Relaxed point defects in La9Ni2In3 (P-3m1)

Each is one defect in a periodic cell, named by the atoms that it adds and removes. Nearby atoms may have rearranged, and its site needn't be the most stable one. Unless it was free, the lattice is the bulk crystal's, which may come from another functional.

One La vacancy (In12La35Ni8), relaxed in r2SCAN:
55
Lattice="0 -12.9248 0 -7.4621 12.9248 9.191 -7.4621 -12.9248 -9.191" pbc="T T T"
Ni -7.411 -21.617 -7.515
La -5.377 -13.723 -6.559
La -9.494 -20.295 -6.159
In -7.376 -17.225 -6.238
La -5.611 -20.429 -6.141
La -9.176 -13.837 -6.145
La -7.678 -10.687 -5.692
La -7.246 -15.163 -3.499
In -11.193 -15.127 -3.242
In -3.731 -15.132 -3.234
La -3.731 -8.767 -3.108
La -9.313 -5.42 -3.05
La -5.749 -12.013 -3.046
In -7.548 -8.624 -2.953
La -5.43 -5.554 -3.032
La -11.193 -8.626 -2.928
La -9.547 -12.127 -2.632
Ni -7.513 -4.233 -1.676
Ni -3.731 -10.84 -1.605
Ni -11.193 -13.558 -0.96
La -12.92 -2.726 -0.17
La -9.466 -2.726 -0.17
La -5.679 -3.247 -0.09
La -1.783 -3.247 -0.09
La -14.715 -6.462 0
In -11.193 -6.462 0
La -7.672 -6.462 0
In -3.731 -6.462 0
In -7.279 0 0
La -3.731 0 0
In -0.183 0 0
La -5.679 -9.678 0.09
La -1.783 -9.678 0.09
La -12.92 -10.199 0.17
La -9.466 -10.199 0.17
Ni -11.193 0.633 0.96
Ni -3.731 -2.085 1.605
Ni -7.513 -8.692 1.676
La -9.547 -0.798 2.632
La -11.193 -4.299 2.928
La -5.43 -7.37 3.032
In -7.548 -4.3 2.953
La -5.749 -0.912 3.046
La -9.313 -7.504 3.05
La -3.731 -4.157 3.108
In -11.193 2.202 3.242
In -3.731 2.207 3.234
La -7.246 2.238 3.499
La -7.678 -2.238 5.692
La -9.176 0.912 6.145
La -5.611 7.504 6.141
In -7.376 4.3 6.238
La -9.494 7.37 6.159
La -5.377 0.798 6.559
Ni -7.411 8.692 7.515

One Ni vacancy (In12La36Ni7), relaxed in r2SCAN:
55
Lattice="0 -12.9248 0 -7.4621 12.9248 9.191 -7.4621 -12.9248 -9.191" pbc="T T T"
La -7.462 -19.412 -9.144
La -7.462 -10.779 -6.256
La -9.265 -20.567 -6.149
La -5.659 -20.567 -6.149
In -7.462 -17.308 -6.095
La -9.326 -13.969 -6.066
La -5.598 -13.969 -6.066
La -9.463 -5.44 -3.156
La -5.461 -5.44 -3.156
La -7.462 -15.184 -3.088
In -11.187 -15.081 -3.106
In -3.737 -15.081 -3.106
La -9.106 -11.856 -3.117
La -5.819 -11.856 -3.117
La -11.2 -8.633 -3.067
In -7.462 -8.627 -3.148
La -3.725 -8.633 -3.067
Ni -11.229 -10.738 -1.606
Ni -3.695 -10.738 -1.606
Ni -7.462 -4.356 -1.646
La -11.243 -12.83 -0.098
La -3.681 -12.83 -0.098
La -7.462 -6.413 -0.126
La -13.13 -9.578 0.046
La -1.794 -9.578 0.046
In -11.235 -6.492 0.028
In -3.69 -6.492 0.028
La -13.051 -3.212 0.019
La -1.874 -3.212 0.019
In -7.462 -0.015 -0.008
La -9.288 -9.728 0.082
La -5.636 -9.728 0.082
La -9.361 -3.214 0.07
La -5.563 -3.214 0.07
Ni -11.209 -2.154 1.645
Ni -3.715 -2.154 1.645
Ni -7.462 -8.619 1.654
La -9.248 -1.045 3.021
La -5.676 -1.045 3.021
La -9.387 -7.452 3.055
La -5.538 -7.452 3.055
In -7.462 -4.292 3.09
In -11.255 2.188 3.091
In -3.67 2.188 3.091
La -11.271 -4.455 3.178
La -3.653 -4.455 3.178
La -7.462 2.176 3.391
La -9.389 0.981 5.972
La -5.535 0.981 5.972
In -7.462 4.339 6.142
La -9.337 7.526 6.104
La -5.588 7.526 6.104
La -7.462 -1.996 6.199
Ni -7.462 8.603 7.605
In -7.462 0.044 9.189

One In vacancy (In11La36Ni8), relaxed in r2SCAN:
55
Lattice="0 -12.9248 0 -7.4621 12.9248 9.191 -7.4621 -12.9248 -9.191" pbc="T T T"
Ni -7.664 -21.86 -7.672
La -9.359 -20.75 -6.202
La -5.729 -20.305 -6.168
La -9.204 -14.341 -5.951
In -7.489 -17.217 -5.933
La -5.312 -13.646 -5.608
La -6.942 -10.886 -5.564
In -3.444 -15.459 -3.495
In -11.235 -14.854 -3.461
La -4.252 -9.132 -3.477
La -8.982 -11.634 -3.322
La -9.268 -5.512 -3.32
In -7.545 -8.452 -3.076
La -7.698 -15.064 -2.913
La -11.263 -8.538 -2.887
La -5.43 -5.357 -2.845
Ni -11.156 -10.885 -1.674
La -4.852 -13.185 -1.502
Ni -7.864 -4.284 -1.508
Ni -3.403 -10.784 -1.411
La -1.882 -8.441 -0.815
La -10.95 -3.779 -0.786
La -2.424 -3.309 -0.337
La -11.023 -13.018 -0.075
La -5.433 -9.73 -0.085
La -9.351 -9.786 -0.048
La -13.288 -9.836 0.115
La -7.767 -6.379 0.054
In -7.679 0.067 0.052
In -11.307 -6.929 0.181
In -4.072 -6.217 0.188
La -14.663 -5.919 0.26
La -6.149 -3.217 0.337
La -14.127 -2.033 0.518
La -1.959 1.104 0.794
Ni -3.7 -1.674 1.087
Ni -11.511 -2.168 1.465
Ni -7.485 -8.67 1.572
La -9.132 -1.512 2.745
La -5.306 -0.68 2.678
La -11.436 -4.342 2.873
In -11.028 2.069 2.894
La -5.544 -7.544 3.029
La -7.581 1.972 2.98
La -3.696 -4.168 3.121
In -7.404 -4.548 3.201
La -9.403 -7.705 3.269
In -3.835 2.336 3.311
In -7.321 4.095 5.8
La -7.232 -2.34 5.905
La -9.228 7.433 5.899
La -5.493 1.011 5.967
La -9.335 1.087 5.966
La -5.801 7.168 6.025
Ni -7.161 8.886 7.753
